Relaxed structures: P4/mbm RbAlF4(001) on I41/a CaWO4(001)

1 cell of RbAlF4(001) on 1 of CaWO4(001), with [010] along [100]; the film is strained by +2.9% and +2.9% in the plane and −1.4% along its normal. The learned potential PET-MAD placed the film on the substrate, for up to three pairs of terminations. DFT then relaxed up to 6 Å on each side of the interface, with the rest of the substrate held and the rest of the film rigid, and the same atoms of each slab alone.

The interface (6 Al, 7 Ca, 24 F, 28 O, 6 Rb and 7 W atoms), relaxed in r2SCAN+rVV10:
78
Lattice="5.2217 0 0 0 5.2217 0 0 0 51.84" pbc="T T F"
O 4.329 1.166 6.659
O 0.888 4.069 6.659
W 5.217 0.004 7.644
Ca 2.607 2.612 7.668
O 1.287 0.911 8.546
O 3.929 4.314 8.543
O 3.968 1.751 9.457
O 1.252 3.473 9.46
Ca 2.609 0.001 10.398
W 5.221 2.611 10.406
O 0.816 1.363 11.386
O 4.404 3.86 11.386
O 3.429 1.351 12.271
O 1.793 3.87 12.271
Ca 0 0 13.249
W 2.611 2.611 13.249
O 1.351 1.793 14.227
O 3.87 3.429 14.227
O 3.87 0.818 15.085
O 1.351 4.404 15.085
W 2.611 0 16.063
Ca 0 2.611 16.063
O 1.793 1.26 17.041
O 3.429 3.962 17.041
O 4.404 1.26 17.9
O 0.818 3.962 17.9
W 0 0 18.878
Ca 2.611 2.611 18.878
O 1.26 0.818 19.856
O 3.962 4.404 19.856
O 3.981 1.787 20.727
O 1.241 3.434 20.727
Ca 2.611 0 21.709
W 0 2.611 21.713
O 0.872 1.367 22.67
O 4.351 3.854 22.67
O 3.52 1.311 23.548
O 1.703 3.91 23.549
W 2.612 2.611 24.439
Ca 0.001 0 24.463
O 1.441 1.752 25.435
O 3.784 3.469 25.436
Rb 0.009 2.611 27.971
F 0.011 0 28.597
F 2.62 2.607 28.613
F 3.879 1.254 30.371
F 1.241 1.376 30.375
Al 2.621 2.609 30.361
F 4 3.843 30.369
F 1.364 3.965 30.369
Al 0.01 5.22 30.36
F 2.622 2.611 32.114
F 0.009 5.218 32.114
Rb 2.621 0 33.446
Rb 0.01 2.61 33.447
F 0.01 0 34.77
F 2.622 2.611 34.771
Al 0.01 0 36.52
F 3.735 1.111 36.52
F 1.121 1.498 36.518
Al 2.621 2.611 36.52
F 4.12 3.725 36.521
F 1.507 4.11 36.518
F 0.011 0 38.27
F 2.62 2.611 38.27
Rb 2.621 0 39.593
Rb 0.01 2.61 39.594
F 2.616 2.614 40.944
F 0 5.219 40.944
Al 0.002 0.002 42.698
F 3.821 1.209 42.694
F 1.232 1.383 42.686
Al 2.613 2.612 42.698
F 3.992 3.844 42.697
F 1.406 4.016 42.693
F 0.006 0.004 44.456
F 2.609 2.608 44.456
Rb 2.617 5.218 45.157

The strained slab of P4/mbm RbAlF4(001) alone (6 Al, 24 F and 6 Rb atoms), relaxed in r2SCAN+rVV10:
36
Lattice="5.2217 0 0 0 5.2217 0 0 0 30.72" pbc="T T F"
Rb 0.018 2.609 6.747
F 2.628 2.604 7.438
F 0.018 5.22 7.438
F 3.883 1.25 9.203
F 1.246 1.378 9.201
Al 2.629 2.607 9.191
F 4.011 3.835 9.198
F 1.374 3.963 9.199
Al 0.018 5.218 9.191
F 2.63 2.609 10.946
F 0.019 5.216 10.946
Rb 0.026 2.608 12.285
Rb 2.637 5.219 12.284
F 2.638 2.608 13.609
F 0.026 5.219 13.608
F 3.751 1.109 15.358
F 1.138 1.496 15.356
Al 2.637 2.609 15.358
F 4.136 3.723 15.359
F 1.523 4.108 15.356
Al 0.026 5.22 15.358
F 2.636 2.608 17.107
F 0.028 5.219 17.108
Rb 0.026 2.608 18.432
Rb 2.637 5.219 18.431
F 2.632 2.611 19.782
F 0.016 5.217 19.782
Al 0.018 0 21.536
F 3.837 1.207 21.532
F 1.248 1.38 21.524
Al 2.629 2.609 21.536
F 4.008 3.842 21.535
F 1.422 4.014 21.531
F 0.022 0.002 23.294
F 2.625 2.606 23.294
Rb 2.633 5.216 23.995
